Relaxed structures: amorphous SiO2/HfO2 with an oxide layer of 75% Gd and 25% Nb

Each slab has the added oxide between SiO2 below and HfO2 above. Learned potentials melted, quenched and relaxed it. DFT then relaxed only its middle, for up to 12 steps.

A slab (Gd6Hf24Nb2O110Si24), relaxed in r2SCAN:
166
Lattice="10.5 0 0 0 10.5 0 0 0 29" pbc="T T F"
O 0.204 5.249 5.009
O 2.096 7.242 5.142
O 9.776 2.42 5.264
O 7.37 8.236 5.347
O 7.091 1.838 5.41
O 10 7.893 5.365
O 4.869 7.239 5.478
O 8.949 10.359 5.473
Si 0.604 6.722 5.63
Si 10.411 3.842 5.846
Si 8.625 1.405 5.896
Si 8.78 8.806 5.946
O 4.255 3.054 6.014
Si 3.409 7.758 5.987
O 3.461 9.398 6.012
Si 6.324 7.329 6.2
Si 5.748 2.313 6.297
O 1.421 3.504 6.429
O 7.015 5.874 6.389
O 5.224 0.851 6.818
O 9.135 4.276 6.759
Si 2.862 2.906 6.936
Si 3.783 0.12 7.043
O 2.651 1.291 7.005
O 6.499 3.457 7.169
Si 7.624 4.631 7.213
O 0.657 6.54 7.247
O 8.755 1.414 7.539
O 3.221 7.095 7.465
O 8.639 8.682 7.595
O 6.136 8.044 7.664
Si 1.826 6.92 8.289
O 3.176 3.6 8.394
O 3.758 9.966 8.504
Si 7.291 8.768 8.554
O 7.843 4.937 8.777
O 7.026 10.352 8.802
Si 8.107 1.075 8.996
O 1.501 8.342 9.022
O 2.157 5.804 9.384
Si 2.514 9.615 9.526
O 1.461 0.351 9.707
O 7.182 2.118 9.819
Si 2.893 4.407 9.812
O 9.453 0.974 9.908
O 7.773 8.069 9.906
Si 8.573 5.086 10.21
O 9.854 6.037 10.164
O 4.364 4.488 10.493
Si 0.213 0.447 10.759
O 8.837 3.669 10.979
O 2.903 9.113 10.967
O 1.898 3.984 11.097
O 7.364 5.748 11.086
Si 7.043 7.307 11.132
Gd 0.458 7.491 11.224
O 5.542 7.74 11.153
Si 7.631 2.618 11.321
O 10.136 9.547 11.398
O 6.411 3.47 11.994
Si 4.873 3.927 11.951
O 2.25 6.424 12.058
O 0.68 1.072 12.217
O 7.928 1.437 12.375
O 4.018 2.669 12.44
Si 1.612 4.958 12.413
O 7.858 7.708 12.527
Gd 3.923 7.962 12.466
O 0.082 5.255 12.815
O 4.691 5.262 12.97
Hf 9.914 10.211 13.433
Gd 2.734 1.326 13.481
O 0.116 8.085 13.514
O 2.632 9.566 13.64
O 2.381 4.476 13.837
Si 7.208 8.318 13.892
O 5.623 8.528 14.021
O 8.031 9.706 14.046
Si 3.69 5.377 14.271
Gd 7.081 1.254 14.44
Gd 9.577 6.358 14.378
O 9.574 1.388 14.5
O 3.305 6.971 14.567
O 4.747 0.953 14.837
Hf 1.753 8.519 15.006
O 7.555 7.218 15.055
O 0.244 9.812 15.294
O 1.909 1.378 15.639
O 4.627 5.116 15.568
O 7.476 2.894 15.81
O 0.695 6.808 15.795
Gd 5.403 7.294 16.014
Hf 10.475 1.161 16.235
Hf 3.822 0.94 16.557
O 2.868 9.325 16.567
O 8.136 0.485 16.709
O 3.67 2.862 16.76
O 2.192 5.265 17.277
Si 0.899 6.221 17.309
O 9.663 2.646 17.517
Nb 3.952 4.523 17.509
Nb 7.672 2.444 17.588
O 6.09 8.48 17.743
O 5.625 0.86 17.814
O 6.052 3.843 17.796
O 10.152 5.334 17.774
O 4.555 6.498 17.942
O 0.395 0.126 17.994
O 8.797 7.999 18.075
O 1.126 7.591 18.227
Hf 7.666 9.648 18.301
Hf 2.088 9.475 18.482
O 3.099 0.748 18.596
O 8.154 1.094 19.101
O 8.07 3.833 19.28
O 3.993 4.194 19.322
Hf 5.188 7.697 19.429
Hf 9.997 4.153 19.461
Hf 4.826 0.542 19.645
Hf 10.002 7.802 19.628
O 3.682 8.991 19.557
Hf 9.972 0.656 19.749
Hf 5.991 4.135 19.747
O 8.846 9.45 20.016
O 0.415 2.456 20.106
O 6.156 9.511 20.055
O 5.861 2.214 20.232
O 0.213 5.91 20.203
O 6.181 6.085 20.204
O 0.842 9.402 20.158
O 4.747 0.663 21.819
O 9.999 0.664 21.818
O 4.747 4.164 21.821
O 9.998 4.163 21.816
O 4.748 7.662 21.817
O 9.997 7.669 21.817
O 2.027 0.668 22.012
O 7.277 0.661 22.018
O 2.026 4.167 22.014
O 7.274 4.16 22.014
O 2.026 7.669 22.01
O 7.276 7.665 22.016
Hf 0.912 2.417 22.301
Hf 6.161 2.41 22.304
Hf 0.912 5.918 22.298
Hf 6.162 5.912 22.303
Hf 0.909 9.418 22.299
Hf 6.161 9.413 22.304
Hf 3.495 0.664 23.404
Hf 8.749 0.662 23.406
Hf 3.498 4.165 23.406
Hf 8.749 4.162 23.401
Hf 3.495 7.666 23.401
Hf 8.748 7.665 23.404
O 2.35 2.417 23.83
O 4.792 2.413 23.778
O 7.602 2.413 23.831
O 10.043 2.416 23.774
O 2.352 5.918 23.825
O 4.794 5.917 23.777
O 7.604 5.912 23.826
O 10.044 5.917 23.771
O 2.345 9.417 23.829
O 4.786 9.413 23.771
O 7.597 9.414 23.837
O 10.04 9.418 23.773

A slab (Gd6Hf24Nb2O110Si24), relaxed in r2SCAN:
166
Lattice="10.5 0 0 0 10.5 0 0 0 29" pbc="T T F"
O 7.592 0.254 5.05
O 5.003 0.852 5.04
O 8.409 8.034 5.055
O 2.281 0.068 5.326
O 10.147 10.115 5.276
O 7.334 5.437 5.427
O 4.732 4.597 5.49
O 6.743 2.852 5.596
Si 8.635 9.6 5.577
Si 6.46 1.243 5.71
Si 3.574 0.929 5.838
O 3.147 2.494 5.793
O 2.041 4.934 5.763
O 9.927 5.965 5.86
Si 8.407 6.592 5.886
Si 6.264 4.363 6.045
Si 3.355 4.049 6.178
Si 0.918 10.482 6.224
Si 0.693 5.272 6.631
O 0.814 1.424 6.947
O 8.428 9.501 7.187
O 3.861 0.274 7.314
O 6.341 0.931 7.303
O 0.218 3.897 7.296
O 7.872 6.981 7.378
O 0.94 9.397 7.428
O 5.873 8.886 7.494
O 6.105 4.55 7.677
O 3.555 4.084 7.804
O 1.153 6.205 7.859
Si 7.405 8.448 7.882
Si 0.314 2.493 8.037
Si 5.293 10.36 7.955
O 9.287 2.164 8.43
Si 4.897 4.13 8.717
Si 0.629 9.395 8.962
O 1.379 2.651 9.261
Si 0.897 6.523 9.41
O 7.785 8.602 9.432
O 4.928 2.717 9.479
O 0.175 7.999 9.507
O 5.093 10.192 9.519
O 4.679 5.337 9.819
O 7.12 1.754 9.905
Si 8.586 2.411 9.93
O 0.789 0.046 9.954
O 2.39 6.744 9.956
O 8.382 4.03 10.066
O 10.419 5.565 10.205
Si 2.061 2.839 10.702
Si 3.397 5.737 10.743
Si 5.785 2.109 10.751
O 2.543 4.372 10.976
Si 9.005 5.219 11.001
O 8.026 6.526 11.011
Si 7.798 8.142 11.007
Si 5.223 9.786 11.088
O 9.29 1.761 11.225
O 3.305 1.933 11.284
O 6.293 8.629 11.456
O 3.793 9.215 11.561
O 5.574 0.764 11.688
O 5.895 3.358 11.805
O 1.105 2.381 11.939
O 8.886 8.892 11.916
O 3.696 6.581 12.101
Gd 0.263 9.953 12.123
O 9.32 4.643 12.45
Si 3.173 8.089 12.579
O 1.589 8.278 12.65
Nb 2.737 1.963 13.228
Gd 9.701 2.667 13.156
Si 5.874 3.35 13.426
O 2.302 0.263 13.663
O 4.485 2.58 13.884
O 7.254 2.644 13.927
O 10.063 0.305 14.017
O 3.825 8.36 14.056
O 5.761 4.855 14.153
O 1.433 2.929 14.257
O 6.37 9.105 14.839
Gd 8.479 9.651 15.042
Si 4.848 8.891 15.227
Gd 1.552 9.796 15.721
Nb 5.011 5.5 15.842
O 3.33 4.877 15.96
O 9.905 8.265 16.01
O 4.143 10.166 15.954
Gd 7.647 2.861 16.068
Gd 1.377 3.333 16.341
O 9.53 3.919 16.27
O 4.687 7.573 16.265
O 8.574 0.891 16.412
O 2.122 1.139 16.525
O 5.706 3.95 16.745
Hf 3.763 0.689 17.796
O 0.284 5.941 17.879
O 5.417 6.031 17.943
Hf 9.58 7.772 17.897
O 2.679 9.268 17.882
O 0.175 9.825 17.873
O 8.23 6.108 18.036
O 0.114 2.476 18.078
O 2.796 2.887 18.052
O 8.147 9.327 18.081
O 8.092 2.697 18.248
Hf 9.303 0.778 18.32
Hf 9.472 4.406 18.319
O 3.008 6.032 18.328
Hf 4.167 7.805 18.416
Hf 4.197 4.295 18.519
O 5.17 9.751 18.512
O 5.198 2.04 18.58
O 0.35 7.836 19.538
Hf 1.423 9.586 19.538
Hf 1.461 2.509 19.628
Hf 1.482 6.083 19.587
Hf 6.875 6.068 19.566
Hf 6.846 9.339 19.596
Hf 6.75 2.65 19.67
O 2.829 0.757 19.752
O 0.399 4.305 19.8
O 5.617 7.675 19.82
O 7.807 0.745 19.941
O 0.236 0.787 19.935
O 5.653 4.353 19.866
O 2.914 4.237 20.132
O 8.155 4.378 20.061
O 8.104 7.739 20.102
O 2.861 7.885 20.069
O 1.711 2.542 21.701
O 6.96 2.545 21.712
O 1.708 6.046 21.706
O 6.955 6.048 21.718
O 1.706 9.537 21.701
O 6.954 9.541 21.714
O 4.24 2.541 21.902
O 9.487 2.543 21.907
O 4.238 6.041 21.899
O 9.484 6.043 21.906
O 4.235 9.539 21.907
O 9.483 9.539 21.91
Hf 3.126 0.79 22.184
Hf 8.374 0.791 22.196
Hf 3.124 4.291 22.184
Hf 8.372 4.292 22.199
Hf 3.121 7.789 22.187
Hf 8.368 7.791 22.201
Hf 0.464 2.539 23.29
Hf 5.709 2.54 23.296
Hf 0.459 6.04 23.292
Hf 5.704 6.04 23.299
Hf 0.463 9.537 23.291
Hf 5.708 9.539 23.299
O 1.757 0.787 23.655
O 4.562 0.792 23.718
O 7.004 0.792 23.667
O 9.817 0.791 23.719
O 1.758 4.286 23.658
O 4.561 4.293 23.716
O 7.004 4.288 23.673
O 9.816 4.293 23.721
O 1.757 7.793 23.665
O 4.561 7.787 23.718
O 7.004 7.795 23.679
O 9.815 7.788 23.723

A slab (Gd6Hf24Nb2O110Si24), relaxed in r2SCAN:
166
Lattice="10.5 0 0 0 10.5 0 0 0 30" pbc="T T F"
O 1.678 7.81 5.442
O 2.26 10.498 5.674
O 1.025 2.388 5.884
O 1.518 5.007 5.939
O 9.948 6.637 5.907
O 4.038 8.484 6.094
O 7.526 5.428 6.213
Si 1.042 6.544 6.223
Si 2.509 8.99 6.2
Si 2.102 1.363 6.55
O 3.497 2.172 6.54
O 5.747 3.474 6.614
O 9.637 4.157 6.632
O 5.216 6.1 6.574
O 5.687 0.768 6.699
Si 0.705 3.779 6.659
Si 9.001 5.64 6.761
Si 6.244 4.941 7.06
Si 4.938 7.596 7.102
Si 4.978 2.168 7.154
O 6.199 8.6 7.374
O 1.365 6.654 7.822
O 2.074 9.091 7.752
Si 6.011 10.142 7.841
O 1.629 1.094 8.098
O 0.963 3.523 8.261
O 8.922 6.267 8.253
O 7.383 0.137 8.509
O 4.189 7.248 8.47
O 9.574 1.588 8.558
O 6.573 4.87 8.667
Si 1.471 7.997 8.748
O 4.911 2.234 8.797
Si 0.591 2.062 8.901
O 4.709 10.22 8.866
O 10.448 8.305 9.175
Si 8.236 1.189 9.377
Si 9.566 6.977 9.534
O 7.425 2.585 9.625
Si 4.319 1.022 9.764
Si 7.091 4.114 10.01
Si 3.937 7.251 10.055
O 2.463 8.012 10.095
O 2.879 0.765 10.388
O 0.018 5.924 10.383
O 0.705 2.304 10.465
O 8.512 7.578 10.588
O 5.458 7.526 10.681
O 8.41 4.642 10.765
O 8.378 0.533 10.932
O 5.323 1.164 11.018
O 5.943 4.6 11.068
O 3.78 5.981 11.124
Si 5.413 6.069 11.518
Si 9.681 5.186 11.6
Gd 1.818 10.093 11.873
Si 0.941 2.723 12.01
Si 9.238 7.923 12.049
O 0.144 8.677 11.993
O 10.374 3.922 12.332
Si 7.969 0.006 12.445
O 2.376 3.478 12.388
Si 5.066 0.944 12.58
O 9.347 6.38 12.681
O 8.121 8.903 12.709
O 0.917 1.327 12.776
O 6.482 0.317 13.03
O 6.117 6.387 12.954
O 3.845 10.443 13.051
O 4.795 2.37 13.314
O 8.882 0.695 13.607
Nb 3.34 3.516 14.015
O 4.409 5.31 14.464
Si 5.892 6.028 14.511
O 2.486 2.041 14.813
Si 9.303 0.194 15.072
O 10.405 9.499 15.07
O 2.045 4.492 15.153
O 6.867 4.892 15.221
Gd 3.549 0.153 15.316
O 5.924 7.37 15.473
O 2.743 8.605 15.535
O 4.759 2.749 15.859
O 9.718 1.46 15.995
O 8.073 9.959 15.983
Gd 3.086 6.138 16.199
Gd 1.151 2.771 16.436
Hf 1.087 8.986 16.53
Nb 6.086 3.727 16.591
Hf 6.626 8.861 16.697
O 5.165 10.144 16.73
O 1.812 0.388 16.773
O 1.267 7.019 16.995
O 4.817 5.063 17.314
O 7.06 2.343 17.409
O 2.189 4.422 17.903
Gd 8.744 0.959 18.061
O 6.879 7.405 18.273
O 3.332 1.717 18.4
O 0.198 2.062 18.394
O 0.095 9.783 18.378
O 6.874 10.001 18.498
O 6.969 4.74 18.583
O 10.062 4.727 18.605
O 10.003 7.268 18.649
Hf 4.942 0.504 18.719
O 3.399 6.751 18.743
O 3.302 9.679 18.719
Hf 1.232 6.002 18.779
Hf 1.66 0.654 18.943
Hf 5.306 6.112 18.991
Hf 8.542 6.03 19.086
O 5.446 2.199 19.726
Gd 3.273 3.434 19.838
O 8.572 2.296 19.925
Hf 10.406 3.298 20.093
Hf 10.246 8.671 20.121
Hf 6.938 3.379 20.163
O 1.463 7.461 20.247
Hf 3.257 8.375 20.188
Hf 6.916 8.808 20.173
O 5.202 7.602 20.338
O 1.56 2.126 20.392
O 1.442 4.774 20.524
O 5.157 4.803 20.498
O 8.401 7.46 20.486
O 8.635 9.996 20.524
O 5.152 10.105 20.53
O 1.523 9.932 20.595
O 8.56 4.778 20.656
O 3.324 3.617 22.229
O 6.827 3.617 22.23
O 10.327 3.619 22.232
O 3.326 8.867 22.217
O 6.823 8.87 22.218
O 10.326 8.873 22.216
O 3.325 0.893 22.412
O 6.825 0.894 22.416
O 10.325 0.898 22.413
O 3.326 6.141 22.423
O 6.827 6.142 22.422
O 10.326 6.144 22.412
Hf 1.575 5.027 22.712
Hf 5.076 5.027 22.713
Hf 8.576 5.026 22.714
Hf 1.575 10.279 22.699
Hf 5.074 10.277 22.698
Hf 8.575 10.28 22.698
Hf 3.326 2.359 23.808
Hf 6.825 2.359 23.81
Hf 10.326 2.36 23.812
Hf 3.326 7.616 23.805
Hf 6.827 7.616 23.804
Hf 10.326 7.614 23.799
O 1.575 1.21 24.23
O 5.074 1.211 24.228
O 8.575 1.21 24.232
O 1.577 3.653 24.184
O 5.074 3.653 24.183
O 8.575 3.652 24.186
O 1.571 6.465 24.234
O 5.076 6.466 24.237
O 8.579 6.467 24.234
O 1.574 8.905 24.17
O 5.074 8.906 24.171
O 8.572 8.905 24.167

A slab (Gd6Hf24Nb2O110Si24), relaxed in r2SCAN:
166
Lattice="10.5 0 0 0 10.5 0 0 0 30" pbc="T T F"
O 5.72 2.302 5.548
O 0.426 2.668 5.483
O 3.056 2.138 5.605
O 8.345 2.953 5.635
O 6.562 4.777 6.114
Si 6.883 3.196 6.243
Si 9.728 3.36 6.343
Si 4.426 1.811 6.396
Si 1.737 2.535 6.439
O 4.343 6.039 6.438
O 10.031 4.957 6.469
O 3.531 8.483 6.516
O 1.696 6.511 6.617
O 4.562 0.267 6.772
Si 3.181 6.99 7.018
O 1.871 3.975 7.207
Si 5.746 5.693 7.162
Si 0.891 5.282 7.309
O 1.403 1.349 7.515
Si 4.098 9.515 7.639
O 6.633 6.939 7.65
O 4.299 2.592 7.819
O 6.863 2.815 7.838
O 9.836 2.84 7.898
O 9.449 0.381 8.373
Si 0.095 1.511 8.47
O 5.412 4.876 8.524
O 5.341 8.984 8.528
Si 5.512 3.273 8.638
O 3.284 7.019 8.653
O 7.892 8.933 8.7
O 0.522 5.616 8.847
O 2.936 9.624 8.791
Si 6.588 8.017 8.855
Si 8.767 9.989 9.508
Si 2.798 8.239 9.656
O 0.588 1.446 10.036
O 1.344 7.717 10.106
O 5.638 2.888 10.21
Si 0.662 6.272 10.313
O 6.374 7.337 10.277
O 10.047 9.541 10.441
O 7.826 0.307 10.52
O 3.517 8.649 11.032
O 1.557 5.204 11.149
O 9.799 6.58 11.143
Si 0.328 0.278 11.154
O 6.719 4.975 11.369
Si 6.477 3.388 11.527
O 7.852 2.565 11.705
Si 6.339 6.511 11.667
Si 8.103 0.978 11.996
O 1.651 10.413 12.044
O 9.767 0.826 12.297
O 3.366 3.823 12.431
Si 2.841 9.215 12.418
Si 1.829 4.316 12.455
O 7.604 7.18 12.508
Si 9.174 6.737 12.634
O 5.093 6.878 12.588
O 0.834 3.094 12.813
O 5.727 3.138 12.937
O 7.271 0.219 13.087
O 2.132 8.055 13.234
O 4.013 9.888 13.275
O 9.323 5.303 13.364
Si 4.318 3.331 13.648
O 9.763 7.922 13.569
Gd 6.013 8.943 13.632
O 1.633 5.212 13.824
Gd 0.834 1.18 14.174
O 3.805 1.931 14.307
Gd 3.447 6.688 14.296
Nb 10.451 4.218 14.519
O 9.429 2.68 14.71
O 4.23 4.426 14.875
Si 9.547 8.641 15.002
O 7.962 9.003 15.21
O 0.016 9.914 15.219
O 5.284 7.641 15.288
O 5.476 0.015 15.379
Si 4.063 0.8 15.46
O 1.294 2.806 15.64
O 2.547 0.266 15.836
O 6.48 3.285 15.975
O 9.876 5.089 16.084
O 2.768 7.228 16.322
O 10.025 7.691 16.252
Hf 7.139 10.188 16.582
Hf 4.81 3.729 16.699
Gd 8.387 3.429 16.816
O 4.315 1.667 16.907
Gd 1.532 8.872 16.988
O 8.31 1.199 17.084
Gd 4.733 7.362 17.331
Hf 1.857 2.108 17.457
O 7.726 5.935 17.576
Nb 9.596 6.405 17.744
O 5.711 9.532 17.869
O 2.913 3.673 17.972
O 5.111 5.132 18.036
O 8.156 9.309 18.088
O 0.087 2.203 18.446
O 3.377 8.931 18.435
O 10.052 4.753 18.528
O 0.611 7.31 18.625
O 7.209 3.612 18.732
O 0.153 9.907 18.705
O 2.576 0.86 18.769
Hf 4.468 0.448 18.871
Hf 9.103 0.622 18.878
O 6.844 0.68 19.42
Hf 7.043 5.594 19.485
O 5.893 7.308 19.548
O 8.672 7.145 19.59
O 4.781 2.281 19.684
O 3.286 6.271 19.699
Hf 6.943 9.015 19.709
Hf 3.587 4.326 19.766
Hf 10.247 3.514 20.096
Hf 10.382 8.473 20.079
Hf 3.469 8.122 20.219
O 8.856 2.005 20.329
Hf 6.76 2.533 20.269
O 4.999 9.664 20.519
O 1.671 4.141 20.564
O 5.506 4.554 20.63
O 8.758 9.7 20.581
O 8.574 4.595 20.684
O 1.737 9.031 20.676
O 3.459 3.163 22.261
O 6.967 3.161 22.264
O 10.457 3.163 22.264
O 3.458 8.415 22.254
O 6.962 8.41 22.256
O 10.457 8.414 22.253
O 3.461 0.441 22.45
O 6.96 0.438 22.445
O 10.457 0.441 22.448
O 3.457 5.688 22.457
O 6.96 5.687 22.456
O 10.455 5.688 22.456
Hf 1.705 4.574 22.747
Hf 5.208 4.575 22.748
Hf 1.707 9.827 22.734
Hf 5.209 9.824 22.737
Hf 8.708 9.821 22.734
Hf 8.707 4.57 22.751
Hf 3.46 1.91 23.843
Hf 6.961 1.903 23.843
Hf 10.457 1.906 23.843
Hf 3.455 7.163 23.84
Hf 6.958 7.16 23.842
Hf 10.456 7.162 23.84
O 1.709 3.201 24.218
O 5.207 3.201 24.217
O 8.709 3.198 24.226
O 1.704 8.454 24.206
O 5.204 8.456 24.212
O 8.708 8.453 24.212
O 1.708 0.76 24.262
O 5.212 0.759 24.266
O 8.706 0.754 24.264
O 1.705 6.013 24.27
O 5.207 6.015 24.27
O 8.705 6.011 24.273

A slab (Gd6Hf24Nb2O110Si24), relaxed in r2SCAN:
166
Lattice="10.5 0 0 0 10.5 0 0 0 29" pbc="T T F"
O 8.34 2.939 5.014
O 9.342 5.638 5.253
O 2.795 9.296 5.444
O 4.373 0.968 5.602
O 0.444 3.66 5.612
O 0.24 7.899 5.577
Si 9.357 4.074 5.7
O 2.63 5.498 5.718
O 7.881 7.636 5.974
O 5.598 9.187 6.024
O 5.832 3.13 6.142
Si 9.432 7.019 6.121
Si 4.148 9.952 6.149
O 2.979 3.093 6.218
Si 1.805 4.212 6.343
O 5.072 6.774 6.311
Si 1.552 8.604 6.317
Si 4.413 2.364 6.45
Si 7.42 2.819 6.422
Si 6.339 7.835 6.588
Si 3.541 6.37 6.766
O 8.438 3.956 7.098
O 2.469 7.542 7.181
O 0.802 9.751 7.18
O 7.462 1.465 7.355
O 9.897 6.681 7.661
O 3.784 10.035 7.742
O 1.189 4.68 7.8
O 4.423 2.023 8.038
O 3.766 5.393 8.041
O 6.7 7.83 8.166
Si 0.62 0.262 8.419
O 9.77 1.144 8.406
O 1.883 1.278 8.42
Si 3.447 0.871 8.603
Si 0.252 5.694 8.661
Si 8.202 1.289 8.81
O 7.816 2.647 9.585
Si 4.175 5.548 9.631
O 9.705 4.948 9.652
O 5.747 5.896 9.671
O 1.11 6.571 9.693
Si 6.616 7.256 9.66
O 0.689 9.844 9.732
O 7.955 0.079 9.895
O 3.776 0.593 10.13
O 8.012 6.867 10.335
O 3.961 4.188 10.508
O 3.456 6.765 10.457
O 5.855 8.45 10.474
Si 8.915 5.621 10.929
Si 1.905 6.822 11.069
Si 7.54 2.921 11.154
Si 0.793 9.715 11.328
Si 8.346 0.144 11.505
O 5.968 2.731 11.466
O 7.972 4.415 11.521
O 1.466 8.287 11.642
Si 3.403 0.676 11.689
Si 4.547 3.413 11.821
O 1.861 0.28 11.93
O 8.33 1.715 11.944
Si 5.777 9.062 11.938
O 9.782 9.985 11.876
O 9.812 6.188 12.091
O 3.575 2.178 12.238
O 7.164 9.856 12.313
O 4.584 10.188 12.286
O 2.022 5.932 12.402
O 5.456 8.031 13.119
O 4.705 4.323 13.159
Gd 3.873 6.458 13.639
Gd 0.198 6.153 14.091
O 2.994 0.06 14.719
Gd 5.08 9.816 14.688
O 0.16 8.129 15.014
O 2.252 6.231 15.099
Hf 5.157 3.682 15.191
O 7.153 3.942 15.205
O 4.977 5.673 15.418
O 8.87 6.038 15.444
O 5.23 1.534 15.48
O 0.507 4.208 15.55
O 4.053 8.123 15.509
O 3.189 3.444 15.615
O 8.905 1.767 15.942
Hf 3.043 1.391 16.059
O 6.561 8.641 16.097
Si 7.889 5.005 16.188
Gd 8.964 8.262 16.381
Gd 1.882 8.414 16.44
O 1.129 1.583 16.572
Nb 10.261 2.844 16.59
Hf 2.201 5.09 16.703
Nb 5.375 7.164 16.708
O 6.924 6.016 17.019
Gd 6.964 1.721 17.069
O 5.535 3.484 17.273
O 0.748 6.421 17.309
O 8.521 3.994 17.377
O 0.122 9.491 17.42
O 3.219 10.451 17.428
O 3.472 6.523 17.488
O 3.062 3.749 18.208
O 8.435 0.218 18.33
O 8.856 7.327 18.384
O 0.224 3.455 18.478
O 5.58 0.372 18.596
O 5.514 7.314 18.644
O 1.927 8.177 18.941
Hf 10.441 0.07 19.048
Hf 5.331 3.721 19.212
Hf 0.298 6.986 19.178
Hf 3.624 0.237 19.348
O 7.006 2.427 19.317
O 1.707 1.21 19.425
Hf 8.679 3.687 19.494
Hf 3.505 7.077 19.501
O 6.957 4.948 19.603
Hf 7.397 6.965 19.619
Hf 1.931 3.456 19.703
O 1.716 5.549 19.727
Hf 7.147 0.178 19.807
O 4.243 2.112 20.048
O 9.537 1.857 20.076
O 4.383 5.298 20.096
O 9.518 5.469 20.073
O 7.001 8.815 20.142
O 4.146 8.95 20.105
O 10.085 8.929 20.081
O 3.041 0.152 21.665
O 8.291 0.152 21.654
O 3.041 3.651 21.664
O 8.292 3.651 21.654
O 3.042 7.15 21.665
O 8.293 7.15 21.654
O 0.318 0.146 21.855
O 5.566 0.146 21.859
O 0.319 3.648 21.854
O 5.566 3.646 21.859
O 0.32 7.148 21.852
O 5.567 7.146 21.857
Hf 9.706 1.897 22.139
Hf 9.706 5.397 22.139
Hf 4.455 8.896 22.149
Hf 9.706 8.896 22.139
Hf 4.453 1.897 22.151
Hf 4.453 5.396 22.151
Hf 1.789 0.145 23.247
Hf 7.043 0.145 23.241
Hf 1.788 3.646 23.247
Hf 7.043 3.646 23.241
Hf 1.788 7.146 23.246
Hf 7.042 7.145 23.24
O 3.083 1.9 23.623
O 8.336 1.899 23.611
O 3.083 5.397 23.622
O 8.335 5.398 23.609
O 3.083 8.899 23.621
O 8.335 8.898 23.608
O 0.642 1.897 23.667
O 5.896 1.896 23.672
O 0.641 5.398 23.668
O 5.895 5.396 23.672
O 0.641 8.895 23.669
O 5.895 8.895 23.672
